Relaxed structures: I-42d AgInS2(101) on P21/m HfSe3(10-1)

3 cells of AgInS2(101) on 3 of HfSe3(10-1), with [13-1] along [111]; the film is strained by +3.1% and −0.2% in the plane and −1.9% along its normal. The learned potential PET-MAD placed the film on the substrate, for up to three pairs of terminations. DFT then relaxed up to 6 Å on each side of the interface, with the rest of the substrate held and the rest of the film rigid, and the same atoms of each slab alone.

The interface (30 Ag, 30 Hf, 30 In, 60 S and 90 Se atoms), relaxed in r2SCAN+rVV10:
240
Lattice="3.723 10.2875 0 -11.1691 0 0 0 0 64" pbc="T T F"
Se -6.515 6.624 7.521
Se -2.792 6.624 7.521
Se 0.931 6.624 7.521
Se -6.521 3.109 7.727
Se -2.798 3.109 7.727
Se 0.925 3.109 7.727
Se -4.652 9.56 7.842
Se -0.929 9.56 7.842
Se 2.794 9.56 7.842
Hf -8.38 5.003 8.494
Hf -4.657 5.003 8.494
Hf -0.934 5.003 8.494
Hf -6.518 8.6 9.581
Hf -2.795 8.6 9.581
Hf 0.928 8.6 9.581
Se -8.378 0.262 9.978
Se -4.655 0.262 9.978
Se -0.932 0.262 9.978
Se -6.515 3.699 10.019
Se -2.792 3.699 10.019
Se 0.931 3.699 10.019
Se -8.376 6.836 10.485
Se -4.653 6.836 10.485
Se -0.93 6.836 10.485
Se -6.515 8.842 12.498
Se -2.792 8.842 12.498
Se 0.931 8.842 12.498
Se -8.377 1.552 12.833
Se -4.654 1.552 12.833
Se -0.931 1.552 12.833
Se -6.515 5.1 12.842
Se -2.792 5.1 12.842
Se 0.931 5.1 12.842
Hf -8.377 7.043 13.291
Hf -4.654 7.043 13.291
Hf -0.931 7.043 13.291
Hf -10.238 0.533 14.561
Hf -6.515 0.533 14.561
Hf -2.792 0.533 14.561
Se -8.377 2.476 15.009
Se -4.654 2.476 15.009
Se -0.931 2.476 15.009
Se -6.515 6.023 15.019
Se -2.792 6.023 15.019
Se 0.931 6.023 15.019
Se -4.654 9.021 15.354
Se -0.931 9.021 15.354
Se 2.792 9.021 15.354
Se -10.238 0.721 17.418
Se -6.515 0.721 17.418
Se -2.792 0.721 17.418
Se -8.377 3.719 17.753
Se -4.654 3.719 17.753
Se -0.931 3.719 17.753
Se -6.515 7.266 17.763
Se -2.792 7.266 17.763
Se 0.931 7.266 17.763
Hf -4.654 9.209 18.211
Hf -0.931 9.209 18.211
Hf 2.792 9.209 18.211
Hf -6.515 2.699 19.482
Hf -2.792 2.699 19.482
Hf 0.931 2.699 19.482
Se -8.377 4.642 19.93
Se -4.654 4.642 19.93
Se -0.931 4.642 19.93
Se -6.515 8.19 19.94
Se -2.792 8.19 19.94
Se 0.931 8.19 19.94
Se -8.377 0.9 20.274
Se -4.654 0.9 20.274
Se -0.931 0.9 20.274
Se -6.515 2.888 22.339
Se -2.792 2.888 22.339
Se 0.931 2.888 22.339
Se -8.377 5.886 22.674
Se -4.654 5.886 22.674
Se -0.931 5.886 22.674
Se -6.515 9.433 22.683
Se -2.792 9.433 22.683
Se 0.931 9.433 22.683
Hf -8.377 1.089 23.132
Hf -4.654 1.089 23.132
Hf -0.931 1.089 23.132
Hf -6.515 4.866 24.402
Hf -2.792 4.866 24.402
Hf 0.931 4.866 24.402
Se -10.238 0.069 24.86
Se -6.515 0.069 24.86
Se -2.792 0.069 24.86
Se -8.377 6.809 24.851
Se -4.654 6.809 24.851
Se -0.931 6.809 24.851
Se -8.377 3.066 25.195
Se -4.654 3.066 25.195
Se -0.931 3.066 25.195
Se -6.5 5.076 27.241
Se 0.913 5.057 27.17
Se -2.801 5.087 27.308
Se 2.889 8.103 27.49
Se -6.489 1.383 27.619
Se -10.198 1.332 27.693
Se -1.045 8.197 27.69
Se -2.797 1.323 27.75
Se -4.636 8.234 27.838
Hf -0.934 3.258 28.05
Hf -8.385 3.308 28.075
Hf -4.673 3.296 28.122
Hf 0.987 7.056 29.034
Hf -6.555 6.923 29.262
Hf -2.836 6.988 29.47
Se 2.78 8.963 29.745
Se -6.622 2.243 29.837
Se -10.277 2.329 29.831
Se -2.806 2.372 29.866
Se -0.824 5.305 30.017
Se -0.893 8.897 29.951
Se -8.485 5.35 30.111
Se -4.736 8.83 30.13
Se -4.729 5.208 30.21
S -2.589 7.167 32.218
S -1.267 0.029 32.258
S -7.321 3.557 32.411
In -0.585 5.748 32.632
S -5.244 0.039 33.029
S -6.58 6.988 32.961
S -0.293 3.36 33.142
In -6.809 9.361 33.341
In -5.463 2.409 33.355
In -4.331 6.265 33.688
In 0.697 9.586 33.796
In -9.172 2.907 33.863
S 0.672 7.148 34.293
S -4.002 3.93 34.547
S -9.018 0.491 34.575
Ag -8.079 6.537 34.981
Ag -2.872 9.809 35.097
Ag -1.609 2.945 35.231
S -3.474 7.466 35.746
S -2.186 0.565 35.789
S -8.331 4.143 35.858
Ag -0.989 7.05 36.249
Ag -10.883 0.109 36.307
Ag -5.874 3.559 36.286
S -6.025 1.072 37.068
S -1.052 4.547 37.106
S -7.284 7.898 37.05
In -3.733 0.382 37.689
In 1.231 3.812 37.689
In -4.974 7.241 37.689
S -9.928 1.419 38.315
S -4.964 4.848 38.315
S 0 8.277 38.315
In -7.643 0.676 38.931
In -2.679 4.105 38.931
In 2.285 7.534 38.931
S -2.809 1.712 39.561
S -9.014 5.142 39.561
S -4.05 8.571 39.561
Ag -0.444 0.979 40.18
Ag -6.649 4.409 40.18
Ag -1.685 7.838 40.18
S -6.811 1.957 40.877
S -1.847 5.386 40.877
S 3.117 8.815 40.877
Ag -4.431 1.308 41.507
Ag 0.533 4.737 41.507
Ag -5.672 8.166 41.507
S 0.521 2.271 42.184
S -5.684 5.701 42.184
S -0.72 9.13 42.184
In -8.337 1.599 42.795
In -3.373 5.028 42.795
In 1.591 8.457 42.795
S -3.363 2.635 43.421
S 1.601 6.065 43.421
S -4.604 9.494 43.421
In -1.077 1.893 44.037
In -7.283 5.322 44.037
In -2.318 8.751 44.037
S -7.413 2.929 44.667
S -2.449 6.358 44.667
S 2.515 9.788 44.667
Ag -5.048 2.196 45.286
Ag -0.084 5.625 45.286
Ag -6.289 9.055 45.286
S -0.246 3.174 45.983
S -6.451 6.603 45.983
S -1.487 10.032 45.983
Ag -9.035 2.525 46.612
Ag -4.071 5.954 46.612
Ag 0.893 9.383 46.612
S -9.046 0.059 47.29
S -4.082 3.488 47.29
S 0.882 6.917 47.29
In -1.772 2.816 47.901
In -7.977 6.245 47.901
In -3.013 9.674 47.901
S -1.761 0.423 48.527
S -7.966 3.852 48.527
S -3.002 7.282 48.527
In -5.681 3.11 49.143
In -0.717 6.539 49.143
In -6.922 9.968 49.143
S -5.811 0.717 49.773
S -0.848 4.146 49.773
S -7.052 7.575 49.773
Ag -9.651 3.413 50.392
Ag -4.687 6.842 50.392
Ag 0.277 10.271 50.392
S -9.814 0.962 51.089
S -4.85 4.391 51.089
S 0.114 7.82 51.089
Ag -7.434 0.313 51.719
Ag -2.47 3.742 51.719
Ag 2.494 7.171 51.719
S -2.515 1.28 52.398
S -8.72 4.709 52.398
S -3.756 8.138 52.398
In -0.198 0.654 52.985
In -6.403 4.083 52.985
In -1.439 7.512 52.985
S -6.328 1.683 53.6
S -1.364 5.112 53.6
S -7.569 8.542 53.6
In -4.037 0.995 54.371
In 0.927 4.424 54.371
In -5.278 7.854 54.371
S -10.274 1.944 54.826
S -5.31 5.373 54.826
S -0.346 8.802 54.826
Ag -7.996 0.662 55.08
Ag -3.032 4.091 55.08
Ag 1.932 7.52 55.08
Ag -1.235 1.94 55.872
Ag -7.44 5.37 55.872
Ag -2.476 8.799 55.872
S -3.509 2.101 56.467
S 1.455 5.53 56.467
S -4.75 8.96 56.467

The strained slab of I-42d AgInS2(101) alone (30 Ag, 30 In and 60 S atoms), relaxed in r2SCAN+rVV10:
120
Lattice="3.723 10.2875 0 -11.1691 0 0 0 0 38.4" pbc="T T F"
S -7.541 3.291 7.006
S -2.578 6.72 7.005
S 2.386 10.149 7.003
S -5.274 0.063 7.909
S -0.313 3.493 7.91
S -6.517 6.924 7.91
In -5.681 2.432 8.21
In -0.718 5.86 8.209
In -6.923 9.29 8.208
In -9.236 2.885 8.7
In -4.272 6.314 8.7
In 0.693 9.744 8.699
S -9.185 0.48 9.478
S -4.221 3.909 9.478
S 0.743 7.339 9.477
Ag -1.782 3.129 9.925
Ag -7.987 6.558 9.924
Ag -3.023 9.988 9.923
S -2.208 0.713 10.705
S -8.413 4.143 10.704
S -3.449 7.572 10.704
Ag -10.989 0.085 11.273
Ag -6.025 3.514 11.273
Ag -1.061 6.943 11.272
S -6.033 1.043 12.005
S -1.069 4.472 12.005
S -7.274 7.901 12.005
In -3.73 0.373 12.619
In 1.234 3.802 12.619
In -4.971 7.232 12.619
S -9.925 1.41 13.244
S -4.961 4.839 13.244
S 0.004 8.268 13.244
In -7.639 0.667 13.861
In -2.675 4.096 13.861
In 2.289 7.525 13.861
S -2.806 1.703 14.491
S -9.011 5.133 14.491
S -4.047 8.562 14.491
Ag -0.44 0.97 15.109
Ag -6.646 4.4 15.109
Ag -1.681 7.829 15.109
S -6.808 1.948 15.806
S -1.844 5.377 15.806
S 3.12 8.806 15.806
Ag -4.428 1.299 16.436
Ag 0.536 4.728 16.436
Ag -5.669 8.158 16.436
S 0.525 2.262 17.113
S -5.68 5.692 17.113
S -0.716 9.121 17.113
In -8.334 1.59 17.725
In -3.37 5.019 17.725
In 1.594 8.448 17.725
S -3.359 2.626 18.35
S 1.605 6.056 18.35
S -4.6 9.485 18.35
In -1.074 1.884 18.966
In -7.279 5.313 18.966
In -2.315 8.742 18.966
S -7.41 2.92 19.597
S -2.445 6.349 19.597
S 2.519 9.779 19.597
Ag -5.044 2.187 20.215
Ag -0.08 5.617 20.215
Ag -6.285 9.046 20.215
S -0.243 3.165 20.912
S -6.448 6.594 20.912
S -1.484 10.023 20.912
Ag -9.032 2.516 21.542
Ag -4.068 5.945 21.542
Ag 0.896 9.374 21.542
S -9.043 0.05 22.219
S -4.079 3.479 22.219
S 0.885 6.908 22.219
In -1.768 2.807 22.831
In -7.973 6.236 22.831
In -3.009 9.665 22.831
S -1.758 0.414 23.456
S -7.963 3.843 23.456
S -2.999 7.272 23.456
In -5.678 3.101 24.073
In -0.714 6.53 24.073
In -6.919 9.959 24.073
S -5.808 0.708 24.703
S -0.844 4.137 24.703
S -7.049 7.566 24.703
Ag -9.648 3.404 25.321
Ag -4.684 6.833 25.321
Ag 0.28 10.262 25.321
S -9.811 0.953 26.018
S -4.846 4.382 26.018
S 0.118 7.811 26.018
Ag -7.43 0.304 26.648
Ag -2.466 3.733 26.648
Ag 2.498 7.162 26.648
S -2.512 1.271 27.328
S -8.717 4.7 27.328
S -3.753 8.129 27.328
In -0.195 0.645 27.915
In -6.4 4.074 27.915
In -1.436 7.503 27.915
S -6.325 1.674 28.529
S -1.361 5.104 28.529
S -7.566 8.533 28.529
In -4.034 0.986 29.3
In 0.93 4.415 29.3
In -5.275 7.845 29.3
S -10.271 1.935 29.756
S -5.307 5.364 29.756
S -0.343 8.793 29.756
Ag -7.993 0.653 30.009
Ag -3.029 4.082 30.009
Ag 1.935 7.511 30.009
Ag -1.232 1.931 30.801
Ag -7.437 5.361 30.801
Ag -2.473 8.79 30.801
S -3.505 2.092 31.397
S 1.459 5.521 31.397
S -4.746 8.951 31.397

The interface (30 Ag, 30 Hf, 30 In, 60 S and 90 Se atoms), relaxed in r2SCAN+rVV10:
240
Lattice="3.723 10.2875 0 -11.1691 0 0 0 0 64" pbc="T T F"
Se -6.515 6.624 7.451
Se -2.792 6.624 7.451
Se 0.931 6.624 7.451
Se -6.521 3.109 7.657
Se -2.798 3.109 7.657
Se 0.925 3.109 7.657
Se -4.652 9.56 7.772
Se -0.929 9.56 7.772
Se 2.794 9.56 7.772
Hf -8.38 5.003 8.424
Hf -4.657 5.003 8.424
Hf -0.934 5.003 8.424
Hf -6.518 8.6 9.511
Hf -2.795 8.6 9.511
Hf 0.928 8.6 9.511
Se -8.378 0.262 9.908
Se -4.655 0.262 9.908
Se -0.932 0.262 9.908
Se -6.515 3.699 9.949
Se -2.792 3.699 9.949
Se 0.931 3.699 9.949
Se -8.376 6.836 10.415
Se -4.653 6.836 10.415
Se -0.93 6.836 10.415
Se -6.515 8.842 12.428
Se -2.792 8.842 12.428
Se 0.931 8.842 12.428
Se -8.377 1.552 12.763
Se -4.654 1.552 12.763
Se -0.931 1.552 12.763
Se -6.515 5.1 12.772
Se -2.792 5.1 12.772
Se 0.931 5.1 12.772
Hf -8.377 7.043 13.221
Hf -4.654 7.043 13.221
Hf -0.931 7.043 13.221
Hf -10.238 0.533 14.491
Hf -6.515 0.533 14.491
Hf -2.792 0.533 14.491
Se -8.377 2.476 14.94
Se -4.654 2.476 14.94
Se -0.931 2.476 14.94
Se -6.515 6.023 14.949
Se -2.792 6.023 14.949
Se 0.931 6.023 14.949
Se -4.654 9.021 15.284
Se -0.931 9.021 15.284
Se 2.792 9.021 15.284
Se -10.238 0.721 17.349
Se -6.515 0.721 17.349
Se -2.792 0.721 17.349
Se -8.377 3.719 17.683
Se -4.654 3.719 17.683
Se -0.931 3.719 17.683
Se -6.515 7.266 17.693
Se -2.792 7.266 17.693
Se 0.931 7.266 17.693
Hf -4.654 9.209 18.142
Hf -0.931 9.209 18.142
Hf 2.792 9.209 18.142
Hf -6.515 2.699 19.412
Hf -2.792 2.699 19.412
Hf 0.931 2.699 19.412
Se -8.377 4.642 19.86
Se -4.654 4.642 19.86
Se -0.931 4.642 19.86
Se -6.515 8.19 19.87
Se -2.792 8.19 19.87
Se 0.931 8.19 19.87
Se -8.377 0.9 20.205
Se -4.654 0.9 20.205
Se -0.931 0.9 20.205
Se -6.515 2.888 22.269
Se -2.792 2.888 22.269
Se 0.931 2.888 22.269
Se -8.377 5.886 22.604
Se -4.654 5.886 22.604
Se -0.931 5.886 22.604
Se -6.515 9.433 22.613
Se -2.792 9.433 22.613
Se 0.931 9.433 22.613
Hf -8.377 1.089 23.062
Hf -4.654 1.089 23.062
Hf -0.931 1.089 23.062
Hf -6.515 4.866 24.332
Hf -2.792 4.866 24.332
Hf 0.931 4.866 24.332
Se -10.238 0.069 24.79
Se -6.515 0.069 24.79
Se -2.792 0.069 24.79
Se -8.377 6.809 24.781
Se -4.654 6.809 24.781
Se -0.931 6.809 24.781
Se -8.377 3.066 25.125
Se -4.654 3.066 25.125
Se -0.931 3.066 25.125
Se -2.794 5.056 27.12
Se 0.945 5.06 27.136
Se -6.534 5.09 27.22
Se -10.214 1.371 27.508
Se -0.906 8.12 27.453
Se -4.74 8.184 27.594
Se -6.5 1.337 27.679
Se -2.788 1.327 27.677
Se 2.834 8.247 27.732
Hf -8.388 3.276 28.027
Hf -4.656 3.314 28.023
Hf -0.914 3.287 27.999
Hf -2.807 6.986 29.034
Hf 0.889 6.939 29.1
Hf -6.525 6.952 29.349
Se -10.3 2.194 29.732
Se -0.965 8.889 29.732
Se -6.527 2.376 29.799
Se -2.789 2.401 29.789
Se -4.642 8.877 29.875
Se -0.992 5.324 30.039
Se 2.715 8.78 30.043
Se -8.435 5.213 30.091
Se -4.559 5.267 30.07
Ag 0.849 5.488 32.053
S -6.284 7.032 32.189
S -1.161 10.111 32.319
Ag -4.072 2.076 32.368
S 0.177 3.07 32.426
Ag -5.479 9.165 32.72
Ag -4.031 6.458 33.118
Ag 0.963 9.908 33.516
Ag -8.943 3.351 33.605
S -3.54 3.987 33.744
S 1.249 7.316 33.699
S -8.412 0.741 33.905
In -7.572 6.764 34.264
In -1.218 3.234 34.361
In -2.441 10.033 34.373
S -2.595 7.596 34.902
S -1.284 0.819 35.04
S -7.367 4.409 35.05
In -10.148 0.094 35.593
In -5.125 3.485 35.593
In -0.299 6.918 35.612
S -6.61 7.993 36.2
S -5.327 1.122 36.274
S -0.37 4.546 36.289
Ag -9.138 3.827 36.796
Ag -4.226 7.271 36.828
Ag -2.969 0.395 36.86
S -9.378 1.389 37.544
S -4.414 4.818 37.544
S 0.55 8.247 37.544
Ag -6.998 0.74 38.174
Ag -2.034 4.169 38.174
Ag -8.239 7.598 38.174
S -2.046 1.703 38.852
S -8.251 5.132 38.852
S -3.286 8.561 38.852
In 0.265 1.031 39.463
In -5.94 4.46 39.463
In -0.976 7.889 39.463
S -5.929 2.067 40.089
S -0.965 5.496 40.089
S -7.17 8.925 40.089
In -3.644 1.324 40.705
In 1.32 4.754 40.705
In -4.885 8.183 40.705
S -9.98 2.361 41.335
S -5.016 5.79 41.335
S -0.051 9.219 41.335
Ag -7.614 1.628 41.954
Ag -2.65 5.057 41.954
Ag 2.314 8.486 41.954
S -2.813 2.606 42.65
S 2.151 6.035 42.65
S -4.054 9.464 42.65
Ag -0.433 1.957 43.28
Ag -6.638 5.386 43.28
Ag -1.674 8.815 43.28
S -6.649 2.92 43.958
S -1.685 6.349 43.958
S 3.279 9.778 43.958
In -4.339 2.248 44.569
In 0.626 5.677 44.569
In -5.58 9.106 44.569
S 0.636 3.284 45.195
S -5.569 6.713 45.195
S -0.605 10.142 45.195
In -8.248 2.541 45.811
In -3.284 5.97 45.811
In 1.68 9.4 45.811
S -8.378 0.149 46.441
S -3.414 3.578 46.441
S 1.55 7.007 46.441
Ag -1.049 2.845 47.06
Ag -7.254 6.274 47.06
Ag -2.29 9.703 47.06
S -1.212 0.393 47.756
S -7.417 3.822 47.756
S -2.453 7.252 47.756
Ag -5.037 3.174 48.386
Ag -0.072 6.603 48.386
Ag -6.277 10.032 48.386
S -5.048 0.708 49.063
S -0.084 4.137 49.063
S -6.289 7.566 49.063
In -2.737 0.035 49.675
In -8.942 3.465 49.675
In -3.978 6.894 49.675
S -8.932 1.072 50.301
S -3.968 4.501 50.301
S 0.996 7.93 50.301
In -6.647 0.329 50.917
In -1.683 3.758 50.917
In -7.888 7.187 50.917
S -1.813 1.365 51.547
S -8.018 4.795 51.547
S -3.054 8.224 51.547
Ag -10.612 0.647 52.233
Ag -5.648 4.076 52.233
Ag -0.684 7.505 52.233
S -5.848 1.612 52.86
S -0.884 5.041 52.86
S -7.089 8.47 52.86
Ag -3.445 1.217 53.54
Ag 1.519 4.646 53.54
Ag -4.686 8.075 53.54
S -9.571 2.097 54.09
S -4.607 5.526 54.09
S 0.357 8.955 54.09
In -7.318 1.229 54.86
In -2.354 4.658 54.86
In 2.611 8.087 54.86
In -0.305 1.259 55.35
In -6.51 4.688 55.35
In -1.546 8.117 55.35
S -2.462 2.325 55.6
S -8.668 5.754 55.6
S -3.704 9.183 55.6
S -6.301 2.647 56.553
S -1.337 6.077 56.553
S -7.542 9.506 56.553

The strained slab of I-42d AgInS2(101) alone (30 Ag, 30 In and 60 S atoms), relaxed in r2SCAN+rVV10:
120
Lattice="3.723 10.2875 0 -11.1691 0 0 0 0 38.4" pbc="T T F"
S 0.043 3.34 6.997
S -6.164 6.769 6.996
S -1.199 10.2 6.996
Ag -4.281 2.091 7.601
Ag 0.685 5.519 7.601
Ag -5.522 8.948 7.601
Ag -4.102 6.555 8.348
Ag 0.862 9.985 8.348
Ag -9.065 3.127 8.353
S -8.49 0.619 8.684
S -3.525 4.048 8.685
S 1.438 7.478 8.684
In -1.168 3.235 9.103
In -7.372 6.665 9.102
In -2.409 10.093 9.102
S -1.236 0.841 9.825
S -7.44 4.271 9.826
S -2.477 7.698 9.824
In -10.139 0.044 10.481
In -5.174 3.474 10.481
In -0.212 6.903 10.48
S -5.33 1.091 11.094
S -0.366 4.521 11.094
S -6.57 7.949 11.094
Ag -2.941 0.397 11.666
Ag -9.147 3.825 11.664
Ag -4.18 7.255 11.666
S -9.36 1.384 12.396
S -4.396 4.813 12.396
S 0.568 8.242 12.396
Ag -6.98 0.735 13.026
Ag -2.016 4.164 13.026
Ag -8.221 7.594 13.026
S -2.028 1.698 13.703
S -8.233 5.128 13.703
S -3.269 8.557 13.703
In 0.283 1.026 14.315
In -5.922 4.455 14.315
In -0.958 7.885 14.315
S -5.912 2.062 14.94
S -0.948 5.492 14.94
S -7.153 8.921 14.94
In -3.627 1.32 15.556
In 1.338 4.749 15.556
In -4.868 8.178 15.556
S -9.962 2.356 16.187
S -4.998 5.785 16.187
S -0.034 9.215 16.187
Ag -7.597 1.623 16.805
Ag -2.633 5.053 16.805
Ag 2.331 8.482 16.805
S -2.795 2.601 17.502
S 2.169 6.03 17.502
S -4.036 9.459 17.502
Ag -0.415 1.952 18.132
Ag -6.62 5.381 18.132
Ag -1.656 8.81 18.132
S -6.631 2.915 18.809
S -1.667 6.345 18.809
S 3.297 9.774 18.809
In -4.321 2.243 19.421
In 0.643 5.672 19.421
In -5.562 9.101 19.421
S 0.654 3.279 20.046
S -5.551 6.708 20.046
S -0.587 10.138 20.046
In -8.23 2.537 20.662
In -3.266 5.966 20.662
In 1.698 9.395 20.662
S -8.361 0.144 21.293
S -3.397 3.573 21.293
S 1.567 7.002 21.293
Ag -1.031 2.84 21.911
Ag -7.236 6.269 21.911
Ag -2.272 9.699 21.911
S -1.194 0.389 22.608
S -7.399 3.818 22.608
S -2.435 7.247 22.608
Ag -5.019 3.169 23.238
Ag -0.055 6.598 23.238
Ag -6.26 10.027 23.238
S -5.03 0.703 23.915
S -0.066 4.132 23.915
S -6.271 7.561 23.915
In -2.719 0.031 24.527
In -8.925 3.46 24.527
In -3.96 6.889 24.527
S -8.914 1.067 25.152
S -3.95 4.496 25.152
S 1.014 7.925 25.152
In -6.629 0.324 25.768
In -1.665 3.753 25.768
In -7.87 7.183 25.768
S -1.795 1.361 26.399
S -8 4.79 26.399
S -3.036 8.219 26.399
Ag -10.594 0.642 27.084
Ag -5.63 4.071 27.084
Ag -0.666 7.501 27.084
S -5.83 1.607 27.712
S -0.866 5.036 27.712
S -7.071 8.465 27.712
Ag -3.427 1.212 28.391
Ag 1.537 4.641 28.391
Ag -4.668 8.071 28.391
S -9.553 2.092 28.942
S -4.589 5.521 28.942
S 0.375 8.951 28.942
In -7.3 1.224 29.711
In -2.336 4.654 29.711
In 2.628 8.083 29.711
In -0.287 1.254 30.202
In -6.492 4.683 30.202
In -1.528 8.112 30.202
S -2.445 2.32 30.451
S -8.65 5.75 30.451
S -3.686 9.179 30.451
S -6.283 2.643 31.404
S -1.319 6.072 31.404
S -7.524 9.501 31.404
